Relaxed surfaces of CaNi4B (P6/mmm)

Miller indices refer to the conventional cell with roughly a = 5.0 Å, c = 13.6 Å. A slab's termination, or an adsorbate's site, needn't be the most stable one. Unless it was free, the lattice is the bulk crystal's, which may come from another functional.

A (10-10) slab (12 B, 12 Ca and 48 Ni atoms, net moment 7.3 μB), relaxed in PBEsol with the first 24 atoms held:
72
Lattice="4.9537 0 0 0 13.5803 0 0 0 26.4602" pbc="T T F"
Ni 0 1.919 11.8
B 0 5.297 11.8
B 0 8.283 11.8
Ni 0 11.662 11.8
Ni 1.238 0 12.515
Ni 3.715 0 12.515
Ni 1.238 3.902 12.515
Ni 3.715 3.902 12.515
Ni 1.238 6.79 12.515
Ni 3.715 6.79 12.515
Ni 1.238 9.679 12.515
Ni 3.715 9.679 12.515
Ni 2.477 1.919 13.23
B 2.477 5.297 13.23
B 2.477 8.283 13.23
Ni 2.477 11.662 13.23
Ni 2.477 0 14.66
Ca 0 1.806 14.66
Ni 2.477 3.902 14.66
Ca 0 5.202 14.66
Ni 2.477 6.79 14.66
Ca 0 8.378 14.66
Ni 2.477 9.679 14.66
Ca 0 11.774 14.66
B 2.477 5.369 7.622
B 2.477 8.212 7.622
Ni 2.477 1.973 7.905
Ni 2.477 11.608 7.905
Ni 1.221 4.058 8.11
Ni 3.732 4.058 8.11
Ni 1.229 6.79 8.123
Ni 3.725 6.79 8.123
Ni 1.221 9.522 8.11
Ni 3.732 9.522 8.11
Ni 1.263 0 8.382
Ni 3.691 0 8.382
Ni 0 1.987 8.689
Ni 0 11.594 8.689
B 0 5.335 8.925
B 0 8.246 8.925
Ni 0 3.902 10.339
Ca 2.477 5.194 10.338
Ca 2.477 8.386 10.338
Ni 0 9.678 10.339
Ni 0 0 10.375
Ni 0 6.79 10.356
Ca 2.477 1.82 10.46
Ca 2.477 11.76 10.46
Ni 2.477 1.959 16.093
B 2.477 5.329 16.104
B 2.477 8.251 16.104
Ni 2.477 11.621 16.093
Ni 1.251 0 16.754
Ni 3.703 0 16.754
Ni 1.254 3.978 16.852
Ni 3.7 3.978 16.852
Ni 1.251 6.79 16.857
Ni 3.703 6.79 16.857
Ni 1.254 9.602 16.852
Ni 3.7 9.602 16.852
Ni 0 1.947 17.428
Ni 0 11.634 17.428
B 0 5.319 17.726
B 0 8.261 17.726
Ni 0 0 18.74
Ca 2.477 1.78 18.835
Ca 2.477 11.801 18.835
Ni 0 3.799 18.889
Ni 0 9.782 18.889
Ni 0 6.79 18.992
Ca 2.477 5.165 19.182
Ca 2.477 8.415 19.182

A (0001) slab (4 B, 4 Ca and 16 Ni atoms, net moment 2.3 μB), relaxed in PBEsol with the first 9 atoms held:
24
Lattice="4.9537 0 0 -2.4769 4.2901 0 0 0 26.6174" pbc="T T F"
Ca 0 0 11.235
Ni 2.477 1.43 11.348
Ni 0 2.86 11.348
Ni 2.477 0 13.331
Ni -1.238 2.145 13.331
Ni 1.238 2.145 13.331
Ca 0 0 14.631
B 2.477 1.43 14.726
B 0 2.86 14.726
Ca 0 0 7.559
Ni 2.477 1.43 7.567
Ni 0 2.86 7.567
Ni 2.477 0 9.43
Ni -1.238 2.145 9.43
Ni 1.238 2.145 9.43
Ni 2.477 0 16.188
Ni -1.238 2.145 16.188
Ni 1.238 2.145 16.188
B 2.477 1.43 17.703
B 0 2.86 17.703
Ca 0 0 17.884
Ni 2.477 0 19.036
Ni -1.238 2.145 19.036
Ni 1.238 2.145 19.036

A (10-11) slab (12 B, 12 Ca and 48 Ni atoms, net moment 7.9 μB), relaxed in PBEsol with the first 24 atoms held:
72
Lattice="4.9537 0 0 2.4769 14.2418 0 0 0 26.9179" pbc="T T F"
Ni 4.954 0.107 11.601
Ni 4.954 5.182 11.705
Ni 3.715 12.303 11.705
Ni 6.192 12.303 11.705
Ni 4.954 10.258 11.808
Ca 2.477 6.697 12.183
B 4.954 3.328 12.619
Ni 4.954 7.937 12.575
Ni 1.238 1.782 12.88
Ni 3.715 1.782 12.88
Ni 4.954 13.918 12.964
Ca 2.477 9.935 13.206
B 4.954 6.175 13.518
Ni 1.238 4.536 13.75
Ni 3.715 4.536 13.75
Ni 4.954 11.657 13.75
B 2.477 2.898 13.982
Ca 2.477 13.38 14.294
Ni 4.954 9.397 14.536
Ni 3.715 7.291 14.62
Ni 6.192 7.291 14.62
Ni 2.477 1.136 14.925
B 2.477 5.744 14.881
Ca 4.954 2.376 15.317
Ni 2.477 6.548 7.685
Ca 4.954 7.9 7.83
Ni 3.724 13.576 7.816
Ni 6.184 13.576 7.816
Ni 2.477 1.36 7.905
Ni 2.477 11.532 7.951
B 2.477 4.751 8.439
Ni 2.477 9.248 8.507
Ni 4.954 1.164 8.633
Ni 1.228 3.315 8.718
Ni 3.725 3.315 8.718
Ca 4.954 11.235 9.147
B 2.477 7.482 9.33
Ni 1.208 5.824 9.621
Ni 3.746 5.824 9.621
Ni 2.477 13.009 9.733
B 4.954 4.222 9.92
Ca 2.477 0.436 10.298
Ni 2.477 10.692 10.389
Ni 3.736 8.56 10.46
Ni 6.171 8.56 10.46
Ni 4.954 2.426 10.8
B 4.954 7.033 10.778
Ca 2.477 3.664 11.178
Ni 4.954 13.08 15.736
Ni 2.477 3.903 15.811
Ni 3.727 11.016 15.789
Ni 6.18 11.016 15.788
Ni 2.477 8.939 15.946
Ca 4.954 5.392 16.258
Ni 2.477 6.562 16.647
B 2.477 2.069 16.711
Ni 2.477 12.689 16.97
Ni 1.278 0.556 17.076
Ni 3.676 0.556 17.076
Ca 4.954 8.563 17.319
B 2.477 4.81 17.652
Ni 2.477 10.415 17.726
Ni 1.223 3.202 17.917
Ni 3.731 3.202 17.917
B 4.954 1.595 18.214
Ni 2.477 8.137 18.336
Ca 4.954 12.131 18.347
Ni 1.275 5.906 18.691
Ni 3.679 5.906 18.691
B 4.954 4.505 18.79
Ni 2.477 14.051 18.92
Ca 2.477 1.352 19.609

A (10-12) slab (12 B, 12 Ca and 48 Ni atoms, net moment 8.2 μB), relaxed in PBEsol with the first 26 atoms held:
72
Lattice="4.9537 0 0 0 16.0637 0 0 0 25.464" pbc="T T F"
B 0 1.423 10.7
Ca 2.477 4.791 11.137
Ca 0 13.008 11.253
Ni 0 8.331 11.682
Ni 0 5.891 11.832
B 2.477 0.659 11.909
Ni 1.238 2.303 12.102
Ni 3.715 2.303 12.102
Ni 1.238 10.335 12.102
Ni 3.715 10.335 12.102
B 0 3.947 12.295
Ni 2.477 14.779 12.373
Ni 2.477 12.339 12.523
Ca 2.477 7.662 12.951
Ca 0 15.879 13.067
B 2.477 3.183 13.504
Ni 1.238 4.745 13.645
Ni 3.715 4.745 13.645
Ni 0 11.575 13.731
Ni 2.477 1.158 13.916
Ni 0 9.189 13.916
Ni 0 6.803 14.1
Ni 1.238 13.634 14.186
Ni 3.715 13.634 14.186
B 2.477 15.196 14.327
Ca 0 2.5 14.764
Ca 0 6.969 7.319
Ca 2.477 15.045 7.709
Ni 2.477 10.576 8.193
B 0 3.086 8.303
Ni 2.477 8.249 8.311
B 2.477 6.281 8.49
Ni 1.218 4.718 8.562
Ni 3.735 4.718 8.562
Ni 1.211 12.552 8.607
Ni 3.743 12.552 8.607
Ni 0 1.175 8.776
Ni 0 14.588 8.974
Ca 2.477 2.176 9.169
Ca 0 9.936 9.336
B 0 5.486 9.903
Ni 1.22 7.032 9.926
Ni 3.734 7.032 9.926
Ni 2.477 13.881 10.118
Ni 0 3.414 10.29
Ni 2.477 11.459 10.337
Ni 2.477 9.073 10.495
Ni 1.254 15.966 10.527
Ni 3.7 15.966 10.527
Ca 2.477 10.81 14.905
Ni 2.477 3.525 15.417
Ni 2.477 5.968 15.354
B 0 14.434 15.508
Ni 1.24 8.033 15.67
Ni 3.714 8.033 15.67
Ni 1.249 0.006 15.754
Ni 3.705 0.006 15.754
B 2.477 1.607 15.898
Ni 0 12.512 15.97
Ni 0 9.919 16.294
Ca 0 5.394 16.689
Ca 2.477 13.79 17.071
B 0 0.798 17.161
Ni 1.266 2.268 17.227
Ni 3.688 2.268 17.227
Ni 2.477 9.369 17.193
Ni 2.477 4.58 17.438
Ni 2.477 6.987 17.392
Ni 0 14.789 17.413
Ni 1.227 11.366 17.693
Ni 3.727 11.366 17.693
B 0 12.865 17.917

A (10-13) slab (16 B, 16 Ca and 64 Ni atoms, net moment 10.8 μB), relaxed in PBEsol with the first 37 atoms held:
96
Lattice="4.9537 0 0 2.4769 18.7101 0 0 0 27.2272" pbc="T T F"
Ni 2.477 12.233 11.414
B 4.954 2.077 11.639
Ni 4.954 4.074 11.562
Ca 2.477 16.584 11.596
Ni 4.954 6.497 11.888
Ni 3.715 14.165 12.259
Ni 6.192 14.165 12.259
Ca 4.954 11.168 12.374
B 2.477 1.094 12.677
Ni 1.238 8.382 12.689
Ni 3.715 8.382 12.689
B 4.954 15.669 12.7
Ni 4.954 17.737 12.689
Ca 2.477 5.595 13.003
Ni 1.238 2.598 13.119
Ni 3.715 2.598 13.119
Ni 2.477 10.266 13.489
B 2.477 14.686 13.738
Ca 4.954 0.179 13.781
Ni 2.477 12.689 13.816
Ni 4.954 4.53 13.964
Ni 4.954 6.906 14.246
Ni 3.715 16.261 14.246
Ni 6.192 16.261 14.246
Ni 4.954 9.282 14.527
Ni 2.477 1.123 14.675
Ca 4.954 13.633 14.71
B 4.954 17.836 14.753
Ni 2.477 3.546 15.002
Ni 3.715 11.213 15.372
Ni 6.192 11.213 15.372
Ca 2.477 8.217 15.488
Ni 1.238 5.43 15.802
Ni 3.715 5.43 15.802
B 2.477 12.718 15.814
Ni 2.477 14.786 15.802
B 2.477 16.853 15.791
Ca 4.954 6.204 7.352
B 4.954 2.164 7.576
Ni 4.954 0.228 7.751
Ca 2.477 0.949 7.998
Ni 4.953 10.235 7.959
Ni 1.228 3.669 8.125
Ni 3.726 3.669 8.125
Ni 4.954 12.632 8.154
B 2.477 5.239 8.358
Ni 2.477 7.213 8.618
Ni 2.477 9.556 8.556
Ni 4.954 14.986 8.556
Ni 3.736 17.165 9.118
Ni 6.172 17.165 9.118
Ca 2.477 14.068 9.151
Ni 4.954 2 9.579
B 4.954 4.09 9.594
Ni 3.706 11.278 9.631
Ni 6.201 11.278 9.631
B 2.477 18.614 9.617
Ni 1.221 5.603 9.907
Ni 3.733 5.603 9.907
Ca 4.954 8.52 9.996
Ni 4.954 13.258 10.353
Ca 2.477 3.129 10.621
B 4.954 17.689 10.569
Ni 4.954 15.706 10.741
Ni 2.477 7.41 10.951
Ni 1.25 0.532 11.116
Ni 3.703 0.532 11.116
Ni 2.477 9.81 11.097
Ca 4.954 2.67 16.076
Ni 3.72 18.334 16.239
Ni 6.188 18.334 16.239
Ni 4.954 7.308 16.549
B 4.954 11.743 16.812
Ni 4.954 9.768 16.923
Ca 4.954 15.902 16.926
Ni 2.477 1.516 17.119
Ni 2.477 3.958 17.266
Ni 3.695 13.267 17.366
Ni 6.212 13.267 17.366
Ni 2.477 6.29 17.749
B 2.477 14.887 17.805
Ni 2.477 16.889 17.821
Ni 4.954 0.728 18.007
Ca 2.477 10.757 18.248
Ni 1.232 8.226 18.34
Ni 3.721 8.226 18.341
Ca 4.954 5.385 18.667
Ni 4.954 11.644 18.738
Ni 1.219 2.591 18.797
Ni 3.735 2.591 18.798
B 4.954 9.648 18.881
B 4.954 13.681 18.92
Ni 3.698 15.094 19.243
Ni 6.209 15.094 19.243
Ca 4.954 18.374 19.193
Ni 2.477 4.48 19.451
